Relaxed structures: Na3MnH6

Biaxial strain was applied to Na3MnH6 in the (11-20) plane. Positive strain is tensile. Indices refer to the conventional cell of the ordered crystal (R-3). The atoms and the rest of the lattice relaxed, so that the only stress is the imposed one.

Na3MnH6 (R-3), spin-polarized, relaxed in HSE06:
{"group": "R-3", "cell": {"a": 5.379, "c": 12.87}, "sites": [["H", "18f", 0.0557, 0.5931, 0.2416], ["Mn", "3b", 0, 0, 0.5], ["Na", "3a", 0, 0, 0], ["Na", "6c", 0, 0, 0.2573]]}

Na3MnH6 (R-3), spin-polarized, relaxed in r2SCAN+rVV10:
{"group": "R-3", "cell": {"a": 5.334, "c": 12.771}, "sites": [["H", "18f", 0.0514, 0.5859, 0.2408], ["Mn", "3b", 0, 0, 0.5], ["Na", "3a", 0, 0, 0], ["Na", "6c", 0, 0, 0.2548]]}

Na3MnH6 (R-3), spin-polarized, relaxed in HSEsol:
{"group": "R-3", "cell": {"a": 5.334, "c": 12.781}, "sites": [["H", "18f", 0.0555, 0.5898, 0.2421], ["Mn", "3b", 0, 0, 0.5], ["Na", "3a", 0, 0, 0], ["Na", "6c", 0, 0, 0.2564]]}

Na3MnH6 (R-3), -1.2% biaxial strain in the (11-20) plane, spin-polarized, relaxed in HSE06:
{"group": "P-1", "cell": {"a": 5.232, "b": 5.252, "c": 5.264, "alpha": 62.0, "beta": 61.33, "gamma": 61.07}, "sites": [["H", "2i", 0.2234, 0.737, 0.3475], ["H", "2i", 0.3097, 0.636, 0.7908], ["H", "2i", 0.3289, 0.2403, 0.6884], ["Mn", "1h", 0.5, 0.5, 0.5], ["Na", "1a", 0, 0, 0], ["Na", "2i", 0.2571, 0.2522, 0.2566]]}

Na3MnH6 (R-3), -1.2% biaxial strain in the (11-20) plane, spin-polarized, relaxed in r2SCAN:
{"group": "P-1", "cell": {"a": 5.212, "b": 5.238, "c": 5.241, "alpha": 62.04, "beta": 61.4, "gamma": 60.99}, "sites": [["H", "2i", 0.2262, 0.7408, 0.3441], ["H", "2i", 0.3065, 0.6413, 0.787], ["H", "2i", 0.3237, 0.2454, 0.6886], ["Mn", "1h", 0.5, 0.5, 0.5], ["Na", "1a", 0, 0, 0], ["Na", "2i", 0.2546, 0.2526, 0.255]]}

Na3MnH6 (R-3), -1.2% biaxial strain in the (11-20) plane, spin-polarized, relaxed in r2SCAN+rVV10:
{"group": "P-1", "cell": {"a": 5.191, "b": 5.216, "c": 5.222, "alpha": 62.03, "beta": 61.38, "gamma": 60.96}, "sites": [["H", "2i", 0.2265, 0.7428, 0.3424], ["H", "2i", 0.3046, 0.6412, 0.7882], ["H", "2i", 0.3226, 0.2452, 0.6872], ["Mn", "1h", 0.5, 0.5, 0.5], ["Na", "1a", 0, 0, 0], ["Na", "2i", 0.2541, 0.2522, 0.2547]]}

Na3MnH6 (R-3), -1.2% biaxial strain in the (11-20) plane, spin-polarized, relaxed in HSEsol:
{"group": "P-1", "cell": {"a": 5.191, "b": 5.212, "c": 5.226, "alpha": 62.05, "beta": 61.31, "gamma": 61.03}, "sites": [["H", "2i", 0.2255, 0.7361, 0.3443], ["H", "2i", 0.3096, 0.6384, 0.7893], ["H", "2i", 0.3267, 0.2421, 0.6883], ["Mn", "1h", 0.5, 0.5, 0.5], ["Na", "1a", 0, 0, 0], ["Na", "2i", 0.2561, 0.2526, 0.2557]]}

Na3MnH6 (R-3), -2.4% biaxial strain in the (11-20) plane, spin-polarized, relaxed in HSE06:
{"group": "P-1", "cell": {"a": 5.169, "b": 5.21, "c": 5.234, "alpha": 63.0, "beta": 61.19, "gamma": 61.55}, "sites": [["H", "2i", 0.2401, 0.7106, 0.3267], ["H", "2i", 0.2572, 0.6397, 0.7893], ["H", "2i", 0.3485, 0.2234, 0.6757], ["Mn", "1h", 0.5, 0.5, 0.5], ["Na", "1a", 0, 0, 0], ["Na", "2i", 0.2426, 0.262, 0.2527]]}

Na3MnH6 (R-3), -2.4% biaxial strain in the (11-20) plane, spin-polarized, relaxed in PBEsol:
{"group": "P-1", "cell": {"a": 5.15, "b": 5.207, "c": 5.208, "alpha": 62.8, "beta": 61.17, "gamma": 60.88}, "sites": [["H", "2i", 0.246, 0.3208, 0.7102], ["H", "2i", 0.2593, 0.7821, 0.6494], ["H", "2i", 0.3384, 0.6838, 0.233], ["Mn", "1h", 0.5, 0.5, 0.5], ["Na", "1a", 0, 0, 0], ["Na", "2i", 0.2465, 0.2502, 0.2593]]}

Na3MnH6 (R-3), -2.4% biaxial strain in the (11-20) plane, spin-polarized, relaxed in r2SCAN:
{"group": "P-1", "cell": {"a": 5.149, "b": 5.191, "c": 5.215, "alpha": 63.02, "beta": 61.09, "gamma": 61.63}, "sites": [["H", "2i", 0.2417, 0.7115, 0.3258], ["H", "2i", 0.2597, 0.644, 0.7867], ["H", "2i", 0.346, 0.2251, 0.6757], ["Mn", "1h", 0.5, 0.5, 0.5], ["Na", "1a", 0, 0, 0], ["Na", "2i", 0.245, 0.2614, 0.2511]]}

Na3MnH6 (R-3), -2.4% biaxial strain in the (11-20) plane, spin-polarized, relaxed in r2SCAN+rVV10:
{"group": "P-1", "cell": {"a": 5.128, "b": 5.166, "c": 5.198, "alpha": 62.99, "beta": 61.04, "gamma": 61.62}, "sites": [["H", "2i", 0.2414, 0.7141, 0.3248], ["H", "2i", 0.2587, 0.6438, 0.788], ["H", "2i", 0.3448, 0.2247, 0.6749], ["Mn", "1h", 0.5, 0.5, 0.5], ["Na", "1a", 0, 0, 0], ["Na", "2i", 0.2454, 0.2602, 0.2509]]}

Na3MnH6 (R-3), -2.4% biaxial strain in the (11-20) plane, spin-polarized, relaxed in HSEsol:
{"group": "P-1", "cell": {"a": 5.128, "b": 5.17, "c": 5.196, "alpha": 63.05, "beta": 61.13, "gamma": 61.55}, "sites": [["H", "2i", 0.2421, 0.711, 0.3245], ["H", "2i", 0.2553, 0.6406, 0.789], ["H", "2i", 0.3456, 0.2252, 0.6766], ["Mn", "1h", 0.5, 0.5, 0.5], ["Na", "1a", 0, 0, 0], ["Na", "2i", 0.2434, 0.2614, 0.2517]]}

Na3MnH6 (R-3), -3.6% biaxial strain in the (11-20) plane, spin-polarized, relaxed in HSE06:
{"group": "P-1", "cell": {"a": 5.105, "b": 5.178, "c": 5.193, "alpha": 63.99, "beta": 61.36, "gamma": 61.71}, "sites": [["H", "2i", 0.2373, 0.7149, 0.3289], ["H", "2i", 0.259, 0.6372, 0.7945], ["H", "2i", 0.3452, 0.2263, 0.6729], ["Mn", "1h", 0.5, 0.5, 0.5], ["Na", "1a", 0, 0, 0], ["Na", "2i", 0.2422, 0.2634, 0.2519]]}

Na3MnH6 (R-3), -3.6% biaxial strain in the (11-20) plane, spin-polarized, relaxed in PBEsol:
{"group": "P-1", "cell": {"a": 5.087, "b": 5.165, "c": 5.18, "alpha": 63.84, "beta": 61.46, "gamma": 60.95}, "sites": [["H", "2i", 0.2462, 0.32, 0.7147], ["H", "2i", 0.2593, 0.7898, 0.6438], ["H", "2i", 0.3387, 0.6782, 0.2332], ["Mn", "1h", 0.5, 0.5, 0.5], ["Na", "1a", 0, 0, 0], ["Na", "2i", 0.2473, 0.2491, 0.2596]]}

Na3MnH6 (R-3), -3.6% biaxial strain in the (11-20) plane, spin-polarized, relaxed in r2SCAN:
{"group": "P-1", "cell": {"a": 5.085, "b": 5.158, "c": 5.175, "alpha": 64.01, "beta": 61.26, "gamma": 61.79}, "sites": [["H", "2i", 0.2391, 0.716, 0.3278], ["H", "2i", 0.2608, 0.6411, 0.792], ["H", "2i", 0.3426, 0.228, 0.6721], ["Mn", "1h", 0.5, 0.5, 0.5], ["Na", "1a", 0, 0, 0], ["Na", "2i", 0.2444, 0.2629, 0.2501]]}

Na3MnH6 (R-3), -3.6% biaxial strain in the (11-20) plane, spin-polarized, relaxed in r2SCAN+rVV10:
{"group": "P-1", "cell": {"a": 5.065, "b": 5.133, "c": 5.158, "alpha": 63.99, "beta": 61.22, "gamma": 61.77}, "sites": [["H", "2i", 0.2379, 0.7188, 0.3278], ["H", "2i", 0.2611, 0.6405, 0.7936], ["H", "2i", 0.3415, 0.2275, 0.6719], ["Mn", "1h", 0.5, 0.5, 0.5], ["Na", "1a", 0, 0, 0], ["Na", "2i", 0.245, 0.2615, 0.2499]]}

Na3MnH6 (R-3), -3.6% biaxial strain in the (11-20) plane, spin-polarized, relaxed in HSEsol:
{"group": "P-1", "cell": {"a": 5.065, "b": 5.138, "c": 5.156, "alpha": 64.05, "beta": 61.31, "gamma": 61.71}, "sites": [["H", "2i", 0.2389, 0.7155, 0.3271], ["H", "2i", 0.2576, 0.6374, 0.7947], ["H", "2i", 0.3425, 0.2279, 0.6737], ["Mn", "1h", 0.5, 0.5, 0.5], ["Na", "1a", 0, 0, 0], ["Na", "2i", 0.2431, 0.2626, 0.2508]]}

Na3MnH6 (R-3), -3.6% biaxial strain in the (11-20) plane, other dimensions held, spin-polarized, relaxed in HSE06:
{"group": "P-1", "cell": {"a": 5.105, "b": 5.155, "c": 5.155, "alpha": 62.9, "beta": 61.35, "gamma": 61.35}, "sites": [["H", "2i", 0.2341, 0.7219, 0.3297], ["H", "2i", 0.2641, 0.6372, 0.7949], ["H", "2i", 0.3423, 0.2261, 0.6767], ["Mn", "1h", 0.5, 0.5, 0.5], ["Na", "1a", 0, 0, 0], ["Na", "2i", 0.244, 0.2578, 0.2525]]}

Na3MnH6 (R-3), -3.6% biaxial strain in the (11-20) plane, other dimensions held, spin-polarized, relaxed in PBEsol:
{"group": "P-1", "cell": {"a": 5.087, "b": 5.136, "c": 5.136, "alpha": 62.52, "beta": 60.98, "gamma": 60.98}, "sites": [["H", "2i", 0.2426, 0.725, 0.3205], ["H", "2i", 0.2646, 0.6467, 0.7873], ["H", "2i", 0.3325, 0.2347, 0.6825], ["Mn", "1h", 0.5, 0.5, 0.5], ["Na", "1a", 0, 0, 0], ["Na", "2i", 0.2478, 0.2542, 0.2508]]}

Na3MnH6 (R-3), -3.6% biaxial strain in the (11-20) plane, other dimensions held, spin-polarized, relaxed in r2SCAN:
{"group": "P-1", "cell": {"a": 5.085, "b": 5.135, "c": 5.135, "alpha": 62.88, "beta": 61.34, "gamma": 61.34}, "sites": [["H", "2i", 0.2352, 0.723, 0.3288], ["H", "2i", 0.2665, 0.6419, 0.7917], ["H", "2i", 0.3398, 0.228, 0.677], ["Mn", "1h", 0.5, 0.5, 0.5], ["Na", "1a", 0, 0, 0], ["Na", "2i", 0.2457, 0.2578, 0.251]]}

Na3MnH6 (R-3), -3.6% biaxial strain in the (11-20) plane, other dimensions held, spin-polarized, relaxed in r2SCAN+rVV10:
{"group": "P-1", "cell": {"a": 5.065, "b": 5.114, "c": 5.114, "alpha": 62.85, "beta": 61.3, "gamma": 61.3}, "sites": [["H", "2i", 0.2336, 0.7242, 0.3292], ["H", "2i", 0.2669, 0.6419, 0.793], ["H", "2i", 0.3393, 0.2271, 0.6779], ["Mn", "1h", 0.5, 0.5, 0.5], ["Na", "1a", 0, 0, 0], ["Na", "2i", 0.2462, 0.257, 0.2505]]}

Na3MnH6 (R-3), -3.6% biaxial strain in the (11-20) plane, other dimensions held, spin-polarized, relaxed in HSEsol:
{"group": "P-1", "cell": {"a": 5.065, "b": 5.114, "c": 5.114, "alpha": 62.85, "beta": 61.31, "gamma": 61.31}, "sites": [["H", "2i", 0.236, 0.7218, 0.3271], ["H", "2i", 0.2614, 0.6384, 0.7943], ["H", "2i", 0.34, 0.2273, 0.6778], ["Mn", "1h", 0.5, 0.5, 0.5], ["Na", "1a", 0, 0, 0], ["Na", "2i", 0.2447, 0.2571, 0.2515]]}
